Relaxed point defects in Zr2NiFe3 (Pmma)

Each is one defect in a periodic cell, named by the atoms that it adds and removes. Nearby atoms may have rearranged, and its site needn't be the most stable one. Unless it was free, the lattice is the bulk crystal's, which may come from another functional.

One Zr vacancy (Fe24Ni8Zr15, net moment 47.1 μB), relaxed in r2SCAN:
47
Lattice="0 9.9195 0 -5.0252 -4.9597 7.0773 5.0252 4.9597 7.0773" pbc="T T T"
Fe 1.256 1.246 1.781
Fe 1.256 3.713 1.781
Zr -1.189 -0.043 2.665
Zr -1.189 5.003 2.665
Fe -0.032 2.48 3.51
Fe 0.018 7.44 3.534
Fe 2.495 7.44 3.534
Zr 1.256 4.644 4.703
Zr 1.256 10.235 4.703
Fe -1.315 1.25 5.281
Fe -1.315 3.709 5.281
Fe -1.25 6.204 5.296
Fe -1.25 8.675 5.296
Zr 1.256 7.44 6.134
Zr -3.769 -2.48 6.206
Zr -3.769 2.48 6.267
Ni -2.515 -0.003 7.072
Ni -2.515 4.963 7.072
Ni -0.021 5.032 7.121
Ni 2.534 5.032 7.121
Ni -0.021 9.847 7.121
Ni 2.534 9.847 7.121
Zr -0.96 2.48 7.752
Zr 3.472 12.399 7.752
Zr -1.24 7.44 7.951
Zr 3.753 7.44 7.951
Fe -3.769 1.25 8.843
Fe -3.769 3.71 8.843
Fe 1.256 6.215 8.847
Fe 1.256 8.665 8.847
Fe 1.256 3.751 8.859
Fe 1.256 11.128 8.859
Zr -1.324 0.043 9.742
Zr -1.324 4.917 9.742
Fe 0.001 2.48 10.603
Fe 2.511 2.48 10.603
Fe -2.48 7.44 10.588
Fe 0.011 7.44 10.605
Fe 2.501 7.44 10.605
Zr 1.256 4.961 11.487
Zr 1.256 9.918 11.487
Fe -1.263 1.244 12.373
Fe -1.263 3.716 12.373
Fe -1.197 6.21 12.358
Fe -1.197 8.669 12.358
Ni 0.002 0.003 14.149
Ni 0.002 4.956 14.149

One Fe vacancy (Fe23Ni8Zr16, net moment 43.3 μB), relaxed in r2SCAN:
47
Lattice="0 9.9195 0 -5.0252 -4.9597 7.0773 5.0252 4.9597 7.0773" pbc="T T T"
Ni 0.004 4.966 0.014
Fe 1.256 3.715 1.779
Zr -1.276 0.014 2.661
Zr -1.256 4.954 2.657
Fe -2.508 2.481 3.546
Fe 0.022 2.452 3.501
Fe 0.006 7.46 3.521
Fe -2.511 -2.47 3.553
Zr 1.256 4.936 4.405
Zr 1.256 9.896 4.464
Fe -1.266 -1.242 5.316
Fe -1.255 1.259 5.303
Fe -1.258 3.719 5.313
Fe -1.257 6.208 5.303
Fe 3.77 13.638 5.313
Zr -3.769 2.486 6.214
Zr 1.256 2.483 6.205
Zr 1.256 7.406 6.189
Zr -3.769 -2.551 6.256
Ni -2.517 0.006 7.091
Ni -0.002 0.002 7.079
Ni -2.507 4.94 7.054
Ni -0.004 4.956 7.074
Ni 2.517 4.956 7.074
Ni 2.514 9.921 7.079
Zr -1.222 7.449 7.936
Zr 3.735 7.449 7.936
Zr -1.25 2.483 7.963
Zr 3.763 12.402 7.963
Fe -3.769 1.264 8.845
Fe -3.769 3.797 8.824
Fe 1.256 8.667 8.848
Fe 1.256 1.254 8.852
Fe 1.256 3.722 8.861
Fe 1.256 6.208 8.854
Zr -1.257 -0.006 9.734
Zr -1.236 4.974 9.738
Fe -2.519 2.501 10.598
Fe -0.002 2.489 10.63
Fe -2.534 7.412 10.578
Fe -0.004 7.441 10.623
Zr 1.256 4.947 11.54
Zr 1.256 9.92 11.485
Fe -1.256 1.248 12.38
Fe -1.246 3.718 12.393
Fe -1.258 6.218 12.381
Ni -0.005 9.9 14.132

One Ni vacancy (Fe24Ni7Zr16, net moment 44.8 μB), relaxed in r2SCAN:
47
Lattice="0 9.9195 0 -5.0252 -4.9597 7.0773 5.0252 4.9597 7.0773" pbc="T T T"
Ni 0 4.96 0
Zr -1.29 0 2.671
Zr -1.232 4.96 2.658
Fe -2.513 -2.48 3.539
Fe -2.513 2.48 3.539
Fe 0.008 2.477 3.53
Fe 2.513 2.48 3.539
Fe 0.008 7.443 3.53
Fe 2.513 7.44 3.539
Zr 1.271 4.96 4.434
Zr 1.244 9.919 4.407
Fe -1.262 1.249 5.301
Fe -1.25 3.719 5.306
Fe -1.25 6.201 5.306
Fe 3.791 6.192 5.341
Fe -1.262 8.67 5.301
Fe 3.766 8.667 5.307
Fe 3.766 11.172 5.307
Fe 3.791 13.647 5.341
Zr -3.753 -2.47 6.202
Zr -3.753 2.47 6.202
Zr 1.252 2.469 6.201
Zr 1.252 7.45 6.201
Ni -2.514 0 7.078
Ni 0 0 7.077
Ni -2.491 4.96 7.093
Ni 0 4.96 7.077
Ni 2.491 4.96 7.061
Ni 2.514 9.919 7.077
Zr -1.252 2.469 7.953
Zr 3.753 7.45 7.953
Zr -1.252 7.45 7.953
Zr 3.753 12.389 7.953
Fe -3.791 -3.727 8.814
Fe -3.766 -1.252 8.848
Fe -3.766 1.252 8.848
Fe -3.791 3.727 8.814
Fe 1.25 3.719 8.848
Fe 1.25 6.201 8.848
Fe 1.262 1.249 8.854
Fe 1.262 8.67 8.854
Zr -1.244 0 9.747
Zr -1.271 4.96 9.721
Fe -0.008 2.477 10.624
Fe -0.008 7.443 10.624
Zr 1.232 4.96 11.497
Zr 1.29 9.919 11.484
